Relaxed surfaces of AsAu3Se4 (I-42m)

Miller indices refer to the conventional cell with roughly a = 6.0 Å, c = 11.3 Å. A slab's termination, or an adsorbate's site, needn't be the most stable one. Unless it was free, the lattice is the bulk crystal's, which may come from another functional.

A (001) slab (3 As, 9 Au and 12 Se atoms), relaxed in r2SCAN+D4 with the first 14 atoms held:
24
Lattice="5.8777 0 0 0 5.8777 0 0 0 31.7899" pbc="T T F"
Se 1.421 1.421 11.468
Se 4.456 4.456 11.468
Au 2.939 0 12.967
Au 0 2.939 12.967
Se 4.36 1.518 14.466
Se 1.518 4.36 14.466
Au 0 0 15.895
As 2.939 2.939 15.895
Se 1.518 1.518 17.324
Se 4.36 4.36 17.324
Au 2.939 0 18.823
Au 0 2.939 18.823
Se 4.456 1.421 20.322
Se 1.421 4.456 20.322
Au 0 2.939 8.356
Se 4.331 1.131 8.578
Se 1.547 4.747 8.578
Au 2.939 2.939 9.862
As 0 0 10.087
As 0 0 21.703
Au 2.939 2.939 21.927
Se 1.547 1.131 23.212
Se 4.331 4.747 23.212
Au 0 2.939 23.434

A (001) slab (3 As, 9 Au and 12 Se atoms), relaxed in r2SCAN+D4 with the first 12 atoms held:
24
Lattice="5.8777 0 0 0 5.8777 0 0 0 30.291" pbc="T T F"
Au 2.939 0 11.468
Au 0 2.939 11.468
Se 4.36 1.518 12.967
Se 1.518 4.36 12.967
Au 0 0 14.396
As 2.939 2.939 14.396
Se 1.518 1.518 15.825
Se 4.36 4.36 15.825
Au 2.939 0 17.324
Au 0 2.939 17.324
Se 4.456 1.421 18.823
Se 1.421 4.456 18.823
Se 4.556 1.322 7.251
Se 1.322 4.556 7.251
Au 2.939 2.939 8.299
As 0 0 8.615
Se 1.425 1.425 10.029
Se 4.453 4.453 10.029
Au 2.939 2.939 20.064
As 0 0 20.335
Se 1.567 1.567 21.831
Se 4.311 4.311 21.831
Au 2.939 0 22.883
Au 0 2.939 22.883

A (103) slab (4 As, 12 Au and 16 Se atoms), relaxed in r2SCAN+D4 with the first 12 atoms held:
32
Lattice="5.8777 0 0 -2.9388 10.5845 0 0 0 26.8781" pbc="T T F"
Au 0 2.413 11.175
Se 4.456 4.506 11.584
As 0 6.481 11.988
Se -1.421 8.456 12.393
Au 0 10.549 12.801
Se 1.421 1.978 13.264
Au 2.939 4.033 13.615
Se 1.421 6.088 13.965
Au 2.939 8.101 14.428
Se 1.518 10.195 14.836
As 0 1.585 15.241
Se 4.456 3.56 15.645
Se -1.184 5.171 7.357
Se -1.468 9.941 8.172
Au -1.162 7.484 8.25
Au 0.486 3.93 8.606
As 3.3 0.855 8.708
Au 2.832 5.514 8.955
Se 2.238 2.731 9.842
Se 1.256 7.102 10.045
Au 3.111 8.957 10.115
Se 4.465 0.298 10.77
Au -0.5 5.878 15.613
Se -1.532 7.841 16.641
Au 0.746 9.055 16.882
Se 1.569 1.589 17.04
Se 2.378 4.984 18.309
Au 4.302 3.488 18.406
As 3.469 6.958 18.881
Se 0.254 2.017 19.027
Au 2.204 10.416 19.069
Se 1.373 8.157 19.193

A (114) slab (5 As, 15 Au and 20 Se atoms), relaxed in r2SCAN+D4 with the first 12 atoms held:
40
Lattice="8.3123 0 0 4.1562 10.1683 0 0 0 26.2175" pbc="T T F"
Se 2.146 2.526 11.926
Se 6.166 2.526 11.926
Au 6.234 10.132 11.898
Au 10.39 10.132 11.898
Se 8.312 5.927 13.027
As 4.156 3.349 13.095
Au 8.312 3.349 13.095
Se 4.156 5.815 13.105
Au 6.234 6.734 14.291
Au 10.39 6.734 14.291
Se 6.166 9.296 14.32
Se 10.459 9.296 14.32
Se 5.277 9.381 7.015
Se 3.512 2.249 7.976
Au 5.912 7.397 8.244
Au 7.134 10.011 8.572
As 11.791 10.062 8.581
Au 5.787 2.433 8.655
Se 8.186 2.151 8.934
Se 10.236 6.138 9.483
Au 2.484 3.758 9.593
Se 6.471 5.518 9.645
Au 4.259 6.517 10.544
Se 8.329 9.329 10.6
As 8.282 6.765 10.743
Se 4.145 9.15 10.782
As 8.328 0.366 15.17
Au 4.2 0.173 15.26
Se 3.986 2.75 15.454
Se 8.773 2.771 15.662
Au 6.371 2.956 15.735
Se 6.684 5.979 16.822
Se 10.591 6.199 16.856
Au 4.928 7.634 17.237
Se 12.248 9.881 17.523
Au 2.278 3.839 17.596
Se 8.731 9.291 17.849
Au 6.353 9.886 17.883
As 8.59 6.909 18.101
Se 2.822 1.907 18.914
